Relaxed crystal structures

Ge2MoN4 (P63/mmc), relaxed in r2SCANh:
{"group": "P6_3/mmc", "cell": {"a": 2.993, "c": 20.51}, "sites": [["Mo", "2b", 0, 0, 0.25], ["N", "4f", "1/3", "2/3", 0.1911], ["Ge", "4f", "1/3", "2/3", 0.101], ["N", "4f", "2/3", "1/3", 0.0727]]}

Ge2MoN4 (R3m), relaxed in r2SCAN:
{"group": "R3m", "cell": {"a": 3, "c": 31.244}, "sites": [["Mo", "3a", 0, 0, 0], ["N", "3a", 0, 0, 0.3721], ["N", "3a", 0, 0, 0.2946], ["Ge", "3a", 0, 0, 0.4315], ["Ge", "3a", 0, 0, 0.2352], ["N", "3a", 0, 0, 0.7837], ["N", "3a", 0, 0, 0.5496]]}

Ge2MoN4 (P21/m), relaxed in r2SCAN:
{"group": "P2_1/m", "cell": {"a": 8.855, "b": 3.027, "c": 8.157, "beta": 123.89}, "sites": [["Mo", "2e", 0.167, 0.25, 0.7109], ["Ge", "2e", 0.2424, 0.25, 0.3937], ["Ge", "2e", 0.6108, 0.25, 0.8442], ["N", "2e", 0.3127, 0.25, 0.0004], ["N", "2e", 1.0226, 0.25, 0.3684], ["N", "2e", 0.7155, 0.25, 0.7013], ["N", "2e", 0.3643, 0.25, 0.6655]]}

TiGe2N4 (P21/m), relaxed in r2SCAN:
{"group": "P2_1/m", "cell": {"a": 8.329, "b": 3.118, "c": 8.116, "beta": 120.95}, "sites": [["Ti", "2e", 0.1676, 0.25, 0.7585], ["Ge", "2e", 0.2378, 0.25, 0.4044], ["Ge", "2e", 0.593, 0.25, 0.8236], ["N", "2e", 0.3306, 0.25, 0.0321], ["N", "2e", 0.983, 0.25, 0.3127], ["N", "2e", 0.6997, 0.25, 0.6723], ["N", "2e", 0.3377, 0.25, 0.6653]]}
